Relaxed surfaces of IAgGa15As15 (P3m1)

Miller indices refer to the conventional cell with roughly a = 8.1 Å, c = 13.3 Å. A slab's termination, or an adsorbate's site, needn't be the most stable one. Unless it was free, the lattice is the bulk crystal's, which may come from another functional.

A (10-10) slab (2 Ag, 30 As, 30 Ga and 2 I atoms), relaxed in r2SCAN with the first 32 atoms held:
64
Lattice="8.0975 0 0 0 13.2686 0 0 0 26.1157" pbc="T T F"
As 2.049 2.387 10.748
As 6.049 2.387 10.748
Ga 2.044 6.683 10.745
Ga 6.054 6.683 10.745
As 2.035 9.119 10.74
As 6.063 9.119 10.74
Ga 1.961 13.085 10.698
Ga 6.137 13.085 10.698
Ga 0 3.439 11.583
Ga 4.049 3.344 11.903
As 4.049 5.799 11.903
As 0 5.856 11.877
Ga 0 9.949 11.881
Ga 4.049 9.974 11.903
As 0 12.377 11.877
As 4.049 12.452 11.903
As 4.049 2.387 14.213
I 0 2.609 14.241
Ga 0 6.651 14.241
Ga 4.049 6.683 14.218
As 0 9.117 14.241
As 4.049 9.119 14.228
Ag 0 13.037 14.241
Ga 4.049 13.085 14.314
As 2.047 5.856 15.422
As 6.051 5.856 15.422
Ga 2.043 9.949 15.42
Ga 6.054 9.949 15.42
As 2.047 12.377 15.422
As 6.051 12.377 15.422
Ga 2.301 3.439 15.569
Ga 5.796 3.439 15.569
I 4.049 2.931 6.884
As 0 9.236 7.047
As 0 2.457 7.075
As 4.049 9.23 7.123
Ag 4.049 0.25 7.449
Ga 0 7.035 7.782
Ga 4.049 7 7.803
Ga 0 0.158 7.902
As 2.055 12.364 8.348
As 6.043 12.364 8.348
As 1.999 5.796 8.425
As 6.098 5.796 8.425
Ga 1.989 9.892 8.372
Ga 6.108 9.892 8.372
Ga 1.771 3.322 8.491
Ga 6.327 3.322 8.491
As 2.038 2.374 17.776
As 6.06 2.374 17.776
Ga 2.031 6.548 17.817
Ga 6.066 6.548 17.817
As 2.033 9.059 17.765
As 6.065 9.059 17.765
Ga 2.088 13.018 17.772
Ga 6.01 13.018 17.772
Ga 0 3.646 18.316
Ga 4.049 3.657 18.404
Ga 0 10.281 18.364
Ga 4.049 10.285 18.42
As 0 12.53 19.047
As 0 5.878 19.058
As 4.049 5.904 19.101
As 4.049 12.511 19.21

A (11-20) slab (3 Ag, 45 As, 45 Ga and 3 I atoms), relaxed in r2SCAN:
96
Lattice="13.2686 0 0 0 14.0254 0 0 0 26.5946" pbc="T T F"
As 12.402 7.939 6.964
As 5.801 8.024 7.116
As 9.108 10.561 7.126
As 2.4 10.511 7.151
Ga 10.185 8.494 7.721
Ga 3.552 8.489 7.761
Ga 0.084 9.987 7.766
Ga 6.88 10.063 7.771
I 2.834 0.182 8.953
As 9.162 0.036 9.104
As 5.813 4.588 9.098
As 12.463 4.607 9.117
As 12.323 11.689 9.09
Ga 6.519 6.943 9.223
Ga 12.986 7.012 9.201
Ga 3.277 11.447 9.218
Ga 9.854 11.674 9.215
As 2.331 7.014 9.294
As 9.015 7.01 9.283
As 5.748 11.628 9.278
Ag 0.097 13.911 9.392
Ga 10.208 4.95 9.746
Ga 6.929 13.718 9.734
Ga 3.598 4.994 9.796
Ga 3.362 8.415 11.06
Ga 9.925 1.093 11.206
As 12.369 1.226 11.218
Ga 6.616 3.599 11.184
As 12.33 8.281 11.171
Ga 13.018 10.599 11.18
As 5.824 1.219 11.297
As 2.33 3.499 11.254
As 9.061 3.452 11.269
Ga 12.984 3.564 11.286
As 5.789 8.188 11.273
Ga 9.895 8.231 11.298
Ga 6.617 10.512 11.342
As 9.064 10.545 11.295
As 2.315 10.626 11.316
Ga 3.383 1.269 11.448
As 2.333 0.016 13.297
Ga 6.665 0.028 13.297
As 9.108 0.032 13.297
Ga 13.026 0.156 13.297
Ga 3.408 4.326 13.297
As 5.823 4.635 13.297
Ga 9.908 4.611 13.297
As 12.337 4.691 13.297
I 2.473 7.029 13.297
Ga 6.585 7.01 13.297
As 9.062 6.982 13.297
Ag 12.817 7.12 13.297
Ga 3.279 11.749 13.297
As 5.742 11.737 13.297
Ga 9.899 11.718 13.297
As 12.371 11.767 13.297
Ga 3.383 1.269 15.147
As 5.824 1.219 15.298
As 2.33 3.499 15.34
As 9.061 3.452 15.326
Ga 12.984 3.564 15.308
As 5.789 8.188 15.322
Ga 9.895 8.231 15.296
Ga 6.617 10.512 15.252
As 9.064 10.545 15.3
As 2.315 10.626 15.279
Ga 9.925 1.093 15.388
As 12.369 1.226 15.377
Ga 6.616 3.599 15.411
As 12.33 8.281 15.424
Ga 13.018 10.599 15.415
Ga 3.362 8.415 15.534
Ga 3.598 4.994 16.798
Ga 10.208 4.95 16.849
Ga 6.929 13.718 16.861
Ag 0.097 13.911 17.203
As 2.331 7.014 17.301
As 9.015 7.01 17.312
As 5.748 11.628 17.316
Ga 6.519 6.943 17.372
Ga 12.986 7.012 17.394
Ga 3.277 11.447 17.377
Ga 9.854 11.674 17.379
As 9.162 0.036 17.49
As 5.813 4.588 17.497
As 12.463 4.607 17.478
As 12.323 11.689 17.505
I 2.834 0.182 17.641
Ga 3.552 8.489 18.834
Ga 0.084 9.987 18.829
Ga 6.88 10.063 18.823
Ga 10.185 8.494 18.874
As 2.4 10.511 19.444
As 5.801 8.024 19.479
As 9.108 10.561 19.469
As 12.402 7.939 19.63

A (0001) slab (1 Ag, 15 As, 15 Ga and 1 I atoms), relaxed in r2SCAN with the first 16 atoms held:
32
Lattice="8.0975 0 0 -4.0488 7.0127 0 0 0 25.0982" pbc="T T F"
As 4.049 2.338 10.612
As 0 2.363 10.669
As -2.002 5.831 10.669
As 2.002 5.831 10.669
Ga 0 0 11.464
Ga 4.049 0.023 11.496
Ga 2.044 3.495 11.496
Ga 6.054 3.495 11.496
As 0 0 13.929
As 4.049 0.012 13.932
As 2.035 3.5 13.932
As 6.063 3.5 13.932
Ga 4.049 2.338 14.787
Ga 0 2.359 14.761
Ga -2.005 5.833 14.761
Ga 2.005 5.833 14.761
As 4.049 0.037 7.145
As 2.056 3.488 7.145
As 6.041 3.488 7.145
I 0 0 7.232
Ga 4.049 2.338 8.096
Ga 0 2.684 8.156
Ga -1.724 5.67 8.156
Ga 1.724 5.67 8.156
As 0 2.235 17.309
As -2.113 5.895 17.309
As 2.113 5.895 17.309
As 4.049 2.338 17.359
Ga -1.926 3.563 17.434
Ga 1.926 3.563 17.434
Ga 0 6.899 17.434
Ag 0 0 18.376
